Relaxed structures: P63/mmc Pt2B(0001) on Fm-3m Au(111)

7 cells of Pt2B(0001) on 7 of Au(111), with [5-1-40] along [2-31]; the film is strained by −0.5% and −0.5% in the plane and +0.8% along its normal. The learned potential PET-MAD placed the film on the substrate, for up to three pairs of terminations. DFT then relaxed up to 6 Å on each side of the interface, with the rest of the substrate held and the rest of the film rigid, and the same atoms of each slab alone.

The interface (35 Au, 21 B and 42 Pt atoms), relaxed in r2SCAN+rVV10:
98
Lattice="-1.4537 7.5535 0 -5.8147 -5.0357 0 0 0 38.4" pbc="T T F"
Au -5.813 -3.36 6.585
Au -4.359 -0.842 6.585
Au -1.452 -0.842 6.585
Au -5.813 1.676 6.585
Au -2.906 1.676 6.585
Au -4.359 4.194 6.585
Au -1.452 4.194 6.585
Au -4.361 -2.522 9.013
Au -5.814 -0.004 9.013
Au -2.907 -0.004 9.013
Au -4.361 2.514 9.013
Au -1.454 2.514 9.013
Au -2.907 5.032 9.013
Au -1.453 7.55 9.013
Au -5.815 -1.679 11.384
Au -2.907 -1.679 11.384
Au -4.361 0.839 11.384
Au -1.454 0.839 11.384
Au -5.815 3.357 11.384
Au -2.907 3.357 11.384
Au -1.454 5.875 11.384
Au -5.8 -3.348 13.746
Au -5.814 1.696 13.745
Au -4.364 4.203 13.739
Au -1.447 4.207 13.702
Au -4.339 -0.833 13.759
Au -1.451 -0.807 13.753
Au -2.916 1.677 13.753
Au -2.879 5.082 16.045
Au -5.786 -0.022 16.066
Au -1.486 2.525 16.055
Au -4.361 2.563 16.136
Au -4.369 -2.506 16.151
Au -2.899 0.024 16.218
Au -7.238 2.517 16.152
Pt -5.816 3.45 18.542
Pt -3.958 -1.216 18.583
Pt -1.254 -0.145 18.59
Pt -6.236 0.581 18.625
Pt -3.524 1.656 18.587
Pt -0.831 2.736 18.629
Pt -3.126 4.536 18.636
B -4.975 -2.551 19.963
B -2.299 -1.465 19.974
B -4.575 0.345 19.969
B -1.863 1.414 19.976
B -6.862 2.148 19.967
B -4.167 3.201 19.965
B -1.46 4.295 19.987
Pt -5.817 3.454 21.342
Pt -3.955 -1.214 21.356
Pt -1.253 -0.147 21.362
Pt -6.237 0.59 21.377
Pt -3.524 1.656 21.36
Pt -0.822 2.738 21.378
Pt -3.125 4.526 21.38
Pt -4.955 -2.554 23.75
Pt -2.255 -1.474 23.75
Pt -4.54 0.324 23.75
Pt -1.84 1.403 23.75
Pt -6.824 2.122 23.75
Pt -4.124 3.201 23.75
Pt -1.425 4.28 23.75
B -3.917 -1.236 25.148
B -1.217 -0.156 25.148
B -6.201 0.563 25.148
B -3.501 1.642 25.148
B -0.802 2.721 25.148
B -5.786 3.44 25.148
B -3.086 4.52 25.148
Pt -4.955 -2.554 26.545
Pt -2.255 -1.475 26.545
Pt -4.54 0.323 26.545
Pt -1.84 1.402 26.545
Pt -6.824 2.121 26.545
Pt -4.124 3.201 26.545
Pt -1.425 4.28 26.545
Pt -3.915 -1.234 28.931
Pt -1.215 -0.155 28.931
Pt -6.199 0.564 28.931
Pt -3.499 1.643 28.931
Pt -0.8 2.723 28.931
Pt -5.784 3.442 28.931
Pt -3.084 4.521 28.931
B -4.952 -2.558 30.393
B -2.253 -1.479 30.393
B -4.537 0.319 30.393
B -1.837 1.398 30.393
B -6.821 2.118 30.393
B -4.122 3.197 30.393
B -1.422 4.276 30.393
Pt -3.918 -1.244 31.749
Pt -1.218 -0.165 31.749
Pt -6.202 0.554 31.749
Pt -3.503 1.633 31.749
Pt -0.803 2.712 31.749
Pt -5.787 3.431 31.749
Pt -3.087 4.511 31.749

The strained slab of P63/mmc Pt2B(0001) alone (21 B and 42 Pt atoms), relaxed in r2SCAN+rVV10:
63
Lattice="-1.4537 7.5535 0 -5.8147 -5.0357 0 0 0 26.88" pbc="T T F"
Pt -3.942 -1.214 6.828
Pt -1.242 -0.136 6.828
Pt -6.225 0.584 6.828
Pt -3.526 1.664 6.828
Pt -0.828 2.742 6.828
Pt -5.811 3.462 6.828
Pt -3.111 4.541 6.828
B -4.985 -2.535 8.197
B -2.284 -1.457 8.198
B -4.569 0.342 8.199
B -1.869 1.421 8.198
B -6.853 2.14 8.197
B -4.153 3.219 8.197
B -1.454 4.298 8.197
Pt -3.947 -1.211 9.662
Pt -1.248 -0.132 9.662
Pt -6.233 0.587 9.662
Pt -3.532 1.666 9.662
Pt -0.832 2.746 9.662
Pt -5.816 3.464 9.661
Pt -3.116 4.543 9.662
Pt -4.978 -2.532 12.043
Pt -2.279 -1.453 12.043
Pt -4.563 0.346 12.043
Pt -1.863 1.425 12.043
Pt -6.847 2.144 12.043
Pt -4.148 3.223 12.043
Pt -1.448 4.302 12.043
B -3.94 -1.214 13.441
B -1.24 -0.135 13.441
B -6.224 0.585 13.441
B -3.525 1.664 13.441
B -0.825 2.743 13.441
B -5.809 3.462 13.441
B -3.109 4.541 13.441
Pt -4.978 -2.533 14.838
Pt -2.279 -1.454 14.838
Pt -4.563 0.345 14.838
Pt -1.863 1.424 14.838
Pt -6.847 2.143 14.838
Pt -4.148 3.222 14.838
Pt -1.448 4.301 14.838
Pt -3.938 -1.212 17.224
Pt -1.238 -0.133 17.224
Pt -6.222 0.586 17.224
Pt -3.523 1.665 17.224
Pt -0.823 2.744 17.224
Pt -5.807 3.464 17.224
Pt -3.107 4.543 17.224
B -4.976 -2.537 18.686
B -2.276 -1.457 18.686
B -4.56 0.341 18.686
B -1.861 1.42 18.686
B -6.845 2.14 18.686
B -4.145 3.219 18.686
B -1.445 4.298 18.686
Pt -3.941 -1.223 20.042
Pt -1.242 -0.144 20.042
Pt -6.226 0.576 20.042
Pt -3.526 1.655 20.042
Pt -0.827 2.734 20.042
Pt -5.81 3.453 20.042
Pt -3.111 4.532 20.042
